Relaxed structures from a DFT study of an adlayer of (CH3)3CN on Si-terminated hexagonal MoSi2(10-11)

They can include metastable forms and reference structures, such as a clean host or a free molecule. Learned potentials proposed many of the starting structures, and made any amorphous part.

A slab (C8H18Mo30N2Si70), relaxed in rev-vdW-DF2 with the first 45 atoms held:
128
Lattice="13.8718 0 0 -5.2924 12.8226 0 0 0 25" pbc="T T F"
Si 7.802 1.327 6.018
Si 2.546 1.763 6
Si 3.97 3.891 6.018
Si -1.287 4.328 6
Si 0.137 6.456 6.018
Si 8.752 6.892 6
Si -3.696 9.02 6.018
Si 4.919 9.457 6
Si 6.343 11.585 6.018
Si 1.086 12.021 6
Si 11.927 1.24 6.596
Si 8.094 3.804 6.596
Si 4.261 6.369 6.596
Si 0.429 8.933 6.596
Si -3.404 11.498 6.596
Si 5.538 2.025 7.139
Mo 0.258 2.458 7.148
Si 1.705 4.59 7.139
Mo 10.297 5.023 7.148
Si -2.128 7.154 7.139
Mo 6.464 7.587 7.148
Si 7.911 9.719 7.139
Mo 2.631 10.152 7.148
Si 4.079 12.283 7.139
Mo -1.202 12.716 7.148
Mo 9.633 1.958 7.717
Mo 5.8 4.523 7.717
Mo 1.968 7.087 7.717
Mo -1.865 9.652 7.717
Mo 8.174 12.216 7.717
Mo 7.054 0.176 8.287
Si 1.803 0.589 8.296
Mo 3.221 2.74 8.287
Si 11.842 3.153 8.296
Mo -0.612 5.305 8.287
Si 8.009 5.718 8.296
Mo 9.427 7.869 8.287
Si 4.176 8.282 8.296
Mo 5.594 10.434 8.287
Si 0.343 10.847 8.296
Si 11.172 0.112 8.839
Si 7.34 2.676 8.839
Si 3.507 5.241 8.839
Si -0.326 7.805 8.839
Si -4.159 10.37 8.839
Si 4.686 0.885 9.419
Si 13.307 1.316 9.363
Si 0.864 3.429 9.429
Si 9.468 3.882 9.383
Si 10.875 5.999 9.412
Si 5.643 6.455 9.374
Si 7.059 8.571 9.432
Si 1.806 9.018 9.376
Si 3.232 11.133 9.434
Si -2.021 11.589 9.365
Si 8.804 0.786 10.096
Si 4.957 3.347 10.1
Si 1.146 5.911 10.053
Si -2.701 8.453 10.065
Si 7.328 11.042 10.092
Mo 11.025 1.967 10.507
Mo 7.172 4.527 10.476
Mo 3.351 7.081 10.48
Mo -0.488 9.649 10.527
Mo -4.322 12.223 10.469
Si 2.407 1.56 10.584
Si -1.414 4.102 10.558
Si 8.599 6.692 10.588
Si 4.77 9.251 10.6
Si 0.952 11.812 10.555
Mo -1.158 6.581 11.13
Mo 6.522 1.486 11.167
Mo 2.69 4.056 11.2
Mo 8.922 9.192 11.187
Mo 5.063 11.749 11.2
Mo 0.126 2.165 11.616
Mo 10.098 4.802 11.6
Mo 6.273 7.346 11.617
Mo 2.442 9.904 11.61
Mo -1.377 12.479 11.605
Si 12.572 0.118 11.847
Si 8.735 2.682 11.849
Si 4.891 5.267 11.835
Si 1.095 7.779 11.818
Si -2.78 10.429 11.757
Si 4.187 2.12 12.249
Si 6.573 9.81 12.245
Si 2.69 12.357 12.246
Si 0.273 4.635 12.296
Si 10.405 7.244 12.25
Si -1.319 8.545 12.73
Si 1.711 0.333 12.818
Si 6.422 3.545 12.827
Si 7.852 5.511 12.828
Si 2.576 6.146 12.848
Si 4.042 8.08 12.828
Si 0.186 10.7 12.85
Si 8.801 11.261 12.828
Si 10.28 1.06 12.862
Si 11.538 3.149 12.908
N -0.571 3.394 13.406
N -0.554 9.468 13.963
H 1.814 2.632 14.552
H 1.648 4.385 14.828
H -0.285 1.103 14.908
C -0.243 3.282 14.889
C 1.263 3.396 15.121
H -0.618 5.412 15.177
H 12.041 1.855 15.385
H 0.714 7.546 15.384
H 1.675 9.039 15.435
C -0.482 9.369 15.433
C -0.737 1.947 15.451
H 11.822 4.385 15.456
H -1.839 7.66 15.506
C -0.957 4.448 15.59
H -2.646 9.247 15.657
H 0.512 11.3 15.651
H -1.269 11.382 15.721
C 0.763 8.556 15.818
C -1.751 8.672 15.937
C -0.393 10.784 16.015
H 1.476 3.26 16.192
H -0.451 1.871 16.511
H -0.741 4.436 16.669
H 0.845 8.464 16.913
H -1.726 8.57 17.032
H -0.341 10.746 17.112

A slab (C8H18Mo30N2Si70), relaxed in rev-vdW-DF2 with the first 45 atoms held:
128
Lattice="13.8718 0 0 -5.2924 12.8226 0 0 0 25" pbc="T T F"
Si 7.802 1.327 6.018
Si 2.546 1.763 6
Si 3.97 3.891 6.018
Si -1.287 4.328 6
Si 0.137 6.456 6.018
Si 8.752 6.892 6
Si -3.696 9.02 6.018
Si 4.919 9.457 6
Si 6.343 11.585 6.018
Si 1.086 12.021 6
Si 11.927 1.24 6.596
Si 8.094 3.804 6.596
Si 4.261 6.369 6.596
Si 0.429 8.933 6.596
Si -3.404 11.498 6.596
Si 5.538 2.025 7.139
Mo 0.258 2.458 7.148
Si 1.705 4.59 7.139
Mo 10.297 5.023 7.148
Si -2.128 7.154 7.139
Mo 6.464 7.587 7.148
Si 7.911 9.719 7.139
Mo 2.631 10.152 7.148
Si 4.079 12.283 7.139
Mo -1.202 12.716 7.148
Mo 9.633 1.958 7.717
Mo 5.8 4.523 7.717
Mo 1.968 7.087 7.717
Mo -1.865 9.652 7.717
Mo 8.174 12.216 7.717
Mo 7.054 0.176 8.287
Si 1.803 0.589 8.296
Mo 3.221 2.74 8.287
Si 11.842 3.153 8.296
Mo -0.612 5.305 8.287
Si 8.009 5.718 8.296
Mo 9.427 7.869 8.287
Si 4.176 8.282 8.296
Mo 5.594 10.434 8.287
Si 0.343 10.847 8.296
Si 11.172 0.112 8.839
Si 7.34 2.676 8.839
Si 3.507 5.241 8.839
Si -0.326 7.805 8.839
Si -4.159 10.37 8.839
Si 4.684 0.869 9.418
Si 13.313 1.314 9.361
Si 0.868 3.429 9.431
Si 9.47 3.883 9.381
Si 10.884 6.003 9.417
Si 5.642 6.458 9.374
Si 7.051 8.578 9.427
Si 1.806 9.021 9.371
Si 3.229 11.135 9.434
Si -2.026 11.581 9.375
Si 8.817 0.787 10.074
Si 4.956 3.328 10.086
Si 1.134 5.915 10.068
Si -2.702 8.469 10.082
Si 7.333 11.045 10.085
Mo 11.036 1.965 10.502
Mo 7.171 4.526 10.526
Mo 3.34 7.09 10.474
Mo -0.492 9.648 10.481
Mo -4.318 12.219 10.474
Si 2.406 1.558 10.585
Si -1.418 4.111 10.562
Si 8.604 6.696 10.558
Si 4.772 9.26 10.593
Si 0.94 11.79 10.585
Mo 6.524 1.447 11.162
Mo 2.707 4.063 11.219
Mo -1.161 6.607 11.154
Mo 8.909 9.191 11.16
Mo 5.07 11.756 11.196
Mo 0.123 2.16 11.615
Mo 10.1 4.803 11.6
Mo 6.279 7.358 11.617
Mo 2.445 9.9 11.61
Mo -1.387 12.471 11.609
Si 12.578 0.11 11.842
Si 8.783 2.648 11.821
Si 4.868 5.32 11.766
Si -2.76 10.382 11.82
Si 1.043 7.821 11.861
Si 10.381 7.253 12.229
Si 6.573 9.815 12.244
Si 2.725 12.355 12.214
Si 4.19 2.099 12.273
Si 0.27 4.626 12.302
Si 6.363 3.41 12.717
Si 1.688 0.315 12.818
Si 2.562 6.177 12.843
Si 4.053 8.099 12.826
Si -1.257 8.666 12.836
Si 0.201 10.627 12.838
Si 8.797 11.23 12.823
Si 10.299 1.058 12.869
Si 11.532 3.144 12.901
Si 7.836 5.577 12.854
N -0.579 3.382 13.406
N 7.114 4.313 13.96
H 1.8 2.611 14.559
H 1.646 4.37 14.811
H -0.306 1.099 14.92
C -0.251 3.279 14.89
C 1.256 3.387 15.118
H -0.616 5.415 15.176
H 12.028 1.864 15.398
H 6.804 2.082 15.44
C 7.129 4.239 15.432
H 11.82 4.392 15.446
C -0.75 1.949 15.46
H 5.304 3.051 15.531
H 9.07 3.247 15.474
C -0.96 4.451 15.585
H 9.161 5.024 15.574
H 5.428 5.585 15.647
H 7.007 6.406 15.671
C 6.352 2.992 15.866
C 8.589 4.14 15.902
C 6.468 5.503 15.999
H 1.469 3.264 16.19
H -0.461 1.877 16.52
H -0.75 4.437 16.665
H 6.355 2.898 16.961
H 8.637 4.083 17
H 6.47 5.481 17.099

A slab (C12H27Mo30N3Si70), relaxed in rev-vdW-DF2 with the first 45 atoms held:
142
Lattice="13.8718 0 0 -5.2924 12.8226 0 0 0 25" pbc="T T F"
Si 7.802 1.327 6.018
Si 2.546 1.763 6
Si 3.97 3.891 6.018
Si -1.287 4.328 6
Si 0.137 6.456 6.018
Si 8.752 6.892 6
Si -3.696 9.02 6.018
Si 4.919 9.457 6
Si 6.343 11.585 6.018
Si 1.086 12.021 6
Si 11.927 1.24 6.596
Si 8.094 3.804 6.596
Si 4.261 6.369 6.596
Si 0.429 8.933 6.596
Si -3.404 11.498 6.596
Si 5.538 2.025 7.139
Mo 0.258 2.458 7.148
Si 1.705 4.59 7.139
Mo 10.297 5.023 7.148
Si -2.128 7.154 7.139
Mo 6.464 7.587 7.148
Si 7.911 9.719 7.139
Mo 2.631 10.152 7.148
Si 4.079 12.283 7.139
Mo -1.202 12.716 7.148
Mo 9.633 1.958 7.717
Mo 5.8 4.523 7.717
Mo 1.968 7.087 7.717
Mo -1.865 9.652 7.717
Mo 8.174 12.216 7.717
Mo 7.054 0.176 8.287
Si 1.803 0.589 8.296
Mo 3.221 2.74 8.287
Si 11.842 3.153 8.296
Mo -0.612 5.305 8.287
Si 8.009 5.718 8.296
Mo 9.427 7.869 8.287
Si 4.176 8.282 8.296
Mo 5.594 10.434 8.287
Si 0.343 10.847 8.296
Si 11.172 0.112 8.839
Si 7.34 2.676 8.839
Si 3.507 5.241 8.839
Si -0.326 7.805 8.839
Si -4.159 10.37 8.839
Si 4.683 0.886 9.42
Si 13.308 1.317 9.362
Si 0.867 3.433 9.434
Si 9.47 3.884 9.375
Si 10.884 6 9.408
Si 5.646 6.443 9.359
Si 7.071 8.56 9.431
Si 1.805 9.014 9.377
Si 3.224 11.138 9.423
Si -2.023 11.588 9.366
Si 8.806 0.788 10.086
Si 4.954 3.352 10.097
Si 1.158 5.923 10.053
Si -2.706 8.456 10.077
Si 7.336 11.05 10.065
Mo 11.026 1.967 10.507
Mo 7.178 4.529 10.473
Mo 3.371 7.094 10.505
Mo -0.492 9.653 10.527
Si 0.941 11.824 10.548
Mo -4.323 12.221 10.471
Si 2.405 1.57 10.585
Si -1.414 4.101 10.556
Si 8.603 6.695 10.578
Si 4.783 9.252 10.563
Mo -1.16 6.583 11.144
Mo 6.526 1.495 11.162
Mo 2.686 4.067 11.217
Mo 8.911 9.195 11.215
Mo 5.042 11.752 11.176
Mo 0.122 2.161 11.614
Mo 10.1 4.796 11.593
Mo 6.318 7.29 11.614
Mo 2.431 9.928 11.596
Mo -1.384 12.484 11.606
Si 8.743 2.673 11.841
Si 4.908 5.239 11.845
Si 1.107 7.77 11.823
Si -2.79 10.436 11.755
Si 12.557 0.107 11.862
Si 2.682 12.374 12.23
Si 4.185 2.124 12.252
Si 0.256 4.621 12.3
Si 10.391 7.241 12.255
Si 6.477 9.759 12.299
Si -1.301 8.536 12.721
Si 1.714 0.343 12.812
Si 6.429 3.529 12.823
Si 7.882 5.449 12.815
Si 0.172 10.71 12.849
Si 8.779 11.294 12.839
Si 10.272 1.039 12.857
Si 11.527 3.131 12.908
Si 2.624 6.198 12.874
Si 3.869 8.277 12.901
N -0.584 3.373 13.409
N 5.632 8.515 13.407
N -0.569 9.469 13.961
H 8.007 7.718 14.549
H 1.807 2.618 14.551
H 1.638 4.372 14.815
H 7.877 9.478 14.803
H -0.287 1.085 14.91
C -0.251 3.264 14.889
H 5.881 6.232 14.924
C 5.965 8.411 14.889
C 1.256 3.384 15.117
C 7.475 8.5 15.111
H -0.625 5.393 15.181
H 5.632 10.553 15.171
H 12.039 1.834 15.39
H 4.355 7.019 15.405
C -0.546 9.394 15.433
H 4.183 9.551 15.45
C -0.739 1.928 15.454
H 11.815 4.366 15.459
C 5.451 7.089 15.464
H -1.731 7.561 15.476
H 0.824 7.696 15.455
H 1.628 9.28 15.513
C -0.965 4.429 15.593
H -2.695 9.063 15.584
C 5.276 9.595 15.585
H -1.54 11.32 15.664
H 0.239 11.418 15.662
C -1.757 8.579 15.9
C 0.758 8.711 15.876
C -0.621 10.817 16
H 1.471 3.254 16.188
H 7.691 8.373 16.182
H -0.45 1.854 16.514
H 5.742 7.016 16.523
H -0.747 4.415 16.672
H 5.49 9.58 16.664
H -1.762 8.488 16.997
H 0.812 8.645 16.974
H -0.609 10.793 17.1

A slab (C12H27Mo30N3Si70), relaxed in rev-vdW-DF2 with the first 45 atoms held:
142
Lattice="13.8718 0 0 -5.2924 12.8226 0 0 0 25" pbc="T T F"
Si 7.802 1.327 6.018
Si 2.546 1.763 6
Si 3.97 3.891 6.018
Si -1.287 4.328 6
Si 0.137 6.456 6.018
Si 8.752 6.892 6
Si -3.696 9.02 6.018
Si 4.919 9.457 6
Si 6.343 11.585 6.018
Si 1.086 12.021 6
Si 11.927 1.24 6.596
Si 8.094 3.804 6.596
Si 4.261 6.369 6.596
Si 0.429 8.933 6.596
Si -3.404 11.498 6.596
Si 5.538 2.025 7.139
Mo 0.258 2.458 7.148
Si 1.705 4.59 7.139
Mo 10.297 5.023 7.148
Si -2.128 7.154 7.139
Mo 6.464 7.587 7.148
Si 7.911 9.719 7.139
Mo 2.631 10.152 7.148
Si 4.079 12.283 7.139
Mo -1.202 12.716 7.148
Mo 9.633 1.958 7.717
Mo 5.8 4.523 7.717
Mo 1.968 7.087 7.717
Mo -1.865 9.652 7.717
Mo 8.174 12.216 7.717
Mo 7.054 0.176 8.287
Si 1.803 0.589 8.296
Mo 3.221 2.74 8.287
Si 11.842 3.153 8.296
Mo -0.612 5.305 8.287
Si 8.009 5.718 8.296
Mo 9.427 7.869 8.287
Si 4.176 8.282 8.296
Mo 5.594 10.434 8.287
Si 0.343 10.847 8.296
Si 11.172 0.112 8.839
Si 7.34 2.676 8.839
Si 3.507 5.241 8.839
Si -0.326 7.805 8.839
Si -4.159 10.37 8.839
Si 4.672 0.865 9.411
Si 13.313 1.33 9.373
Si 0.85 3.45 9.429
Si 9.469 3.889 9.377
Si 10.897 6.002 9.434
Si 5.643 6.457 9.368
Si 7.055 8.571 9.414
Si 1.813 9.01 9.36
Si 3.242 11.122 9.431
Si -2.031 11.572 9.386
Si 8.811 0.78 10.057
Si 4.964 3.318 10.069
Si 1.125 5.916 10.089
Si -2.683 8.477 10.08
Si 7.331 11.024 10.084
Mo 11.014 1.961 10.473
Mo 7.171 4.517 10.529
Mo 3.345 7.097 10.467
Mo -0.464 9.659 10.505
Mo -4.326 12.221 10.524
Si 2.401 1.574 10.558
Si -1.436 4.133 10.599
Si 8.613 6.672 10.555
Si 4.78 9.262 10.582
Si 0.958 11.795 10.559
Mo 6.507 1.446 11.133
Mo 2.721 4.071 11.179
Mo -1.139 6.627 11.199
Mo 8.899 9.149 11.151
Mo 5.084 11.761 11.225
Mo 0.077 2.232 11.621
Mo 10.108 4.777 11.616
Mo 6.288 7.355 11.607
Mo 2.5 9.858 11.618
Mo -1.402 12.499 11.601
Si 4.887 5.303 11.745
Si 12.537 0.195 11.761
Si 8.759 2.652 11.818
Si 1.077 7.811 11.843
Si -2.716 10.341 11.817
Si 0.364 4.687 12.249
Si 10.362 7.222 12.231
Si 4.179 2.105 12.263
Si 6.557 9.793 12.282
Si 2.639 12.324 12.302
Si 6.341 3.4 12.728
Si 8.735 11.1 12.713
Si 1.624 0.443 12.849
Si 11.723 2.968 12.827
Si 2.593 6.131 12.824
Si 4.077 8.023 12.818
Si 10.248 1.046 12.853
Si 7.834 5.573 12.858
Si -1.206 8.754 12.873
Si 0.029 10.84 12.906
N 1.791 11.081 13.411
N 7.085 4.334 13.964
N -4.38 11.999 13.958
H 4.17 10.305 14.564
H 4.02 12.065 14.812
H 2.055 8.798 14.922
C 2.119 10.977 14.892
C 3.627 11.084 15.122
H 7.053 0.289 15.169
H 8.348 2.417 15.391
C 7.144 4.234 15.434
H 0.523 9.568 15.406
H 9.451 9.754 15.439
C -4.384 11.934 15.429
H 0.321 12.097 15.449
H 5.792 2.52 15.493
H 9.302 3.913 15.456
C 1.618 9.649 15.465
H 7.834 10.514 15.505
H -2.334 11.205 15.517
H 2.819 0.156 15.603
H 12.912 0.222 15.601
H 4.978 4.105 15.639
C 1.413 12.152 15.586
H 0.496 1.243 15.651
H 6.342 6.242 15.718
H 8.123 6.172 15.664
C 8.389 3.426 15.83
C 5.873 3.531 15.926
C 8.876 10.596 15.857
C -2.935 12.031 15.927
C 0.074 0.279 15.976
C 7.22 5.649 16.019
H 3.839 10.962 16.195
H 1.91 9.575 16.523
H 1.626 12.144 16.666
H 8.461 3.33 16.925
H 5.889 3.429 17.022
H 8.873 10.506 16.953
H -2.901 11.989 17.026
H 0.054 0.261 17.076
H 7.262 5.608 17.118

A slab (C12H27Mo30N3Si70), relaxed in rev-vdW-DF2 with the first 45 atoms held:
142
Lattice="13.8718 0 0 -5.2924 12.8226 0 0 0 25" pbc="T T F"
Si 7.802 1.327 6.018
Si 2.546 1.763 6
Si 3.97 3.891 6.018
Si -1.287 4.328 6
Si 0.137 6.456 6.018
Si 8.752 6.892 6
Si -3.696 9.02 6.018
Si 4.919 9.457 6
Si 6.343 11.585 6.018
Si 1.086 12.021 6
Si 11.927 1.24 6.596
Si 8.094 3.804 6.596
Si 4.261 6.369 6.596
Si 0.429 8.933 6.596
Si -3.404 11.498 6.596
Si 5.538 2.025 7.139
Mo 0.258 2.458 7.148
Si 1.705 4.59 7.139
Mo 10.297 5.023 7.148
Si -2.128 7.154 7.139
Mo 6.464 7.587 7.148
Si 7.911 9.719 7.139
Mo 2.631 10.152 7.148
Si 4.079 12.283 7.139
Mo -1.202 12.716 7.148
Mo 9.633 1.958 7.717
Mo 5.8 4.523 7.717
Mo 1.968 7.087 7.717
Mo -1.865 9.652 7.717
Mo 8.174 12.216 7.717
Mo 7.054 0.176 8.287
Si 1.803 0.589 8.296
Mo 3.221 2.74 8.287
Si 11.842 3.153 8.296
Mo -0.612 5.305 8.287
Si 8.009 5.718 8.296
Mo 9.427 7.869 8.287
Si 4.176 8.282 8.296
Mo 5.594 10.434 8.287
Si 0.343 10.847 8.296
Si 11.172 0.112 8.839
Si 7.34 2.676 8.839
Si 3.507 5.241 8.839
Si -0.326 7.805 8.839
Si -4.159 10.37 8.839
Si 4.683 0.886 9.42
Si 13.307 1.317 9.362
Si 0.867 3.433 9.434
Si 9.47 3.884 9.375
Si 10.884 6 9.408
Si 5.646 6.443 9.359
Si 7.071 8.56 9.431
Si 1.805 9.014 9.377
Si 3.224 11.138 9.424
Si -2.023 11.589 9.366
Si 8.806 0.788 10.086
Si 4.954 3.352 10.098
Si 1.157 5.923 10.053
Si -2.706 8.456 10.077
Si 7.336 11.049 10.065
Mo 11.026 1.967 10.507
Mo 7.178 4.529 10.473
Mo 3.371 7.093 10.505
Mo -0.493 9.653 10.527
Si 0.94 11.824 10.549
Mo -4.324 12.221 10.47
Si 2.405 1.57 10.585
Si -1.414 4.101 10.556
Si 8.602 6.695 10.578
Si 4.782 9.252 10.563
Mo -1.16 6.583 11.144
Mo 6.526 1.495 11.162
Mo 2.686 4.067 11.217
Mo 8.911 9.194 11.215
Mo 5.042 11.752 11.177
Mo 0.122 2.16 11.614
Mo 10.101 4.796 11.593
Mo 6.318 7.29 11.614
Mo 2.43 9.927 11.597
Mo -1.385 12.484 11.606
Si 8.743 2.673 11.841
Si 4.907 5.239 11.845
Si 1.107 7.77 11.825
Si -2.792 10.437 11.754
Si 12.557 0.106 11.862
Si 2.682 12.374 12.229
Si 4.185 2.124 12.252
Si 0.258 4.621 12.299
Si 10.391 7.24 12.255
Si 6.476 9.758 12.3
Si -1.301 8.535 12.719
Si 1.712 0.34 12.811
Si 6.429 3.529 12.822
Si 7.883 5.449 12.815
Si 0.169 10.711 12.85
Si 8.778 11.292 12.838
Si 10.273 1.04 12.857
Si 11.53 3.132 12.91
Si 2.623 6.198 12.875
Si 3.867 8.276 12.901
N -0.579 3.373 13.408
N 5.629 8.514 13.408
N -0.576 9.47 13.961
H 1.799 2.555 14.553
H 8.007 7.728 14.553
H 1.678 4.316 14.79
H 7.865 9.488 14.808
H -0.34 1.085 14.912
C -0.239 3.262 14.888
H 5.889 6.23 14.921
C 5.96 8.409 14.89
C 1.271 3.345 15.108
C 7.469 8.507 15.115
H -0.537 5.401 15.179
H 5.609 10.547 15.174
H 12.016 1.881 15.413
H 11.862 4.428 15.445
H 4.358 7.007 15.404
C -0.582 9.414 15.434
C -0.759 1.942 15.462
C 5.454 7.083 15.463
H -1.584 7.475 15.467
H 0.953 7.865 15.504
H -2.692 8.876 15.546
H 4.169 9.534 15.452
C -0.917 4.45 15.588
H 1.589 9.525 15.573
C 5.262 9.587 15.587
H -1.773 11.231 15.614
H -0.015 11.511 15.654
C -1.717 8.487 15.883
C 0.772 8.871 15.915
C -0.816 10.828 15.98
H 1.485 3.225 16.181
H 7.684 8.38 16.187
H -0.459 1.861 16.517
H 5.746 7.009 16.521
H -0.708 4.428 16.668
H 5.476 9.572 16.666
H -1.736 8.403 16.98
H 0.803 8.817 17.015
H -0.83 10.819 17.08

A slab (C12H27Mo30N3Si70), relaxed in rev-vdW-DF2 with the first 45 atoms held:
142
Lattice="13.8718 0 0 -5.2924 12.8226 0 0 0 25" pbc="T T F"
Si 7.802 1.327 6.018
Si 2.546 1.763 6
Si 3.97 3.891 6.018
Si -1.287 4.328 6
Si 0.137 6.456 6.018
Si 8.752 6.892 6
Si -3.696 9.02 6.018
Si 4.919 9.457 6
Si 6.343 11.585 6.018
Si 1.086 12.021 6
Si 11.927 1.24 6.596
Si 8.094 3.804 6.596
Si 4.261 6.369 6.596
Si 0.429 8.933 6.596
Si -3.404 11.498 6.596
Si 5.538 2.025 7.139
Mo 0.258 2.458 7.148
Si 1.705 4.59 7.139
Mo 10.297 5.023 7.148
Si -2.128 7.154 7.139
Mo 6.464 7.587 7.148
Si 7.911 9.719 7.139
Mo 2.631 10.152 7.148
Si 4.079 12.283 7.139
Mo -1.202 12.716 7.148
Mo 9.633 1.958 7.717
Mo 5.8 4.523 7.717
Mo 1.968 7.087 7.717
Mo -1.865 9.652 7.717
Mo 8.174 12.216 7.717
Mo 7.054 0.176 8.287
Si 1.803 0.589 8.296
Mo 3.221 2.74 8.287
Si 11.842 3.153 8.296
Mo -0.612 5.305 8.287
Si 8.009 5.718 8.296
Mo 9.427 7.869 8.287
Si 4.176 8.282 8.296
Mo 5.594 10.434 8.287
Si 0.343 10.847 8.296
Si 11.172 0.112 8.839
Si 7.34 2.676 8.839
Si 3.507 5.241 8.839
Si -0.326 7.805 8.839
Si -4.159 10.37 8.839
Si 4.679 0.871 9.409
Si 13.311 1.314 9.36
Si 0.865 3.431 9.431
Si 9.471 3.885 9.376
Si 10.89 6.008 9.423
Si 5.642 6.459 9.366
Si 7.056 8.58 9.419
Si 1.809 9.011 9.361
Si 3.24 11.127 9.435
Si -2.029 11.578 9.375
Si 8.822 0.794 10.058
Si 4.959 3.327 10.079
Si 1.129 5.92 10.065
Si -2.693 8.481 10.086
Si 7.326 11.046 10.098
Mo 11.036 1.964 10.505
Mo 7.175 4.524 10.526
Si 8.605 6.696 10.545
Mo 3.342 7.091 10.47
Mo -0.473 9.659 10.507
Mo -4.321 12.223 10.473
Si 2.396 1.566 10.58
Si -1.424 4.122 10.562
Si 4.778 9.264 10.585
Si 0.96 11.795 10.558
Mo 6.504 1.454 11.149
Mo 2.701 4.065 11.215
Mo -1.166 6.622 11.175
Mo 8.898 9.189 11.161
Mo 5.058 11.761 11.22
Mo 0.111 2.162 11.615
Mo 10.095 4.799 11.593
Mo 6.281 7.356 11.604
Mo 2.495 9.852 11.611
Mo -1.399 12.489 11.594
Si 12.572 0.111 11.846
Si 8.769 2.642 11.828
Si 4.876 5.304 11.758
Si -2.757 10.367 11.841
Si 1.056 7.798 11.86
Si 10.344 7.243 12.23
Si 4.185 2.113 12.259
Si 0.267 4.63 12.3
Si 6.558 9.819 12.253
Si 2.624 12.307 12.31
Si 6.364 3.416 12.727
Si 1.676 0.321 12.816
Si 7.842 5.588 12.842
Si 2.571 6.166 12.836
Si 4.087 8.036 12.809
Si 8.802 11.223 12.822
Si 10.284 1.071 12.877
Si 11.529 3.147 12.9
Si -1.231 8.728 12.855
Si 0.023 10.817 12.907
N -0.581 3.386 13.408
N 1.784 11.046 13.409
N 7.142 4.335 13.959
H 4.194 10.345 14.536
H 1.8 2.624 14.556
H 1.64 4.382 14.816
H 3.961 12.084 14.845
H -0.302 1.104 14.921
C -0.254 3.284 14.89
H 2.154 8.729 14.874
C 2.114 10.91 14.889
C 1.254 3.396 15.119
C 3.615 11.075 15.121
H 6.946 0.19 15.212
H -0.624 5.419 15.175
H 0.578 9.417 15.345
H 12.029 1.865 15.396
C 7.012 4.377 15.427
H 11.815 4.394 15.447
H 4.838 4.545 15.384
H 5.686 6.11 15.387
C 1.667 9.547 15.424
C -0.749 1.953 15.461
H 6.146 2.384 15.534
H 0.27 11.924 15.494
C -0.965 4.455 15.586
H 8.237 6.174 15.619
C 1.36 12.033 15.616
H 7.929 2.419 15.658
H 9.155 4.645 15.716
C 5.702 5.09 15.8
C 7.003 2.938 15.951
C 8.213 5.139 16
H 1.468 3.269 16.191
H 3.835 10.926 16.189
H -0.461 1.882 16.521
H 1.946 9.468 16.486
H -0.754 4.442 16.666
H 1.59 12.014 16.692
H 5.585 5.149 16.893
H 6.917 2.92 17.048
H 8.151 5.183 17.097
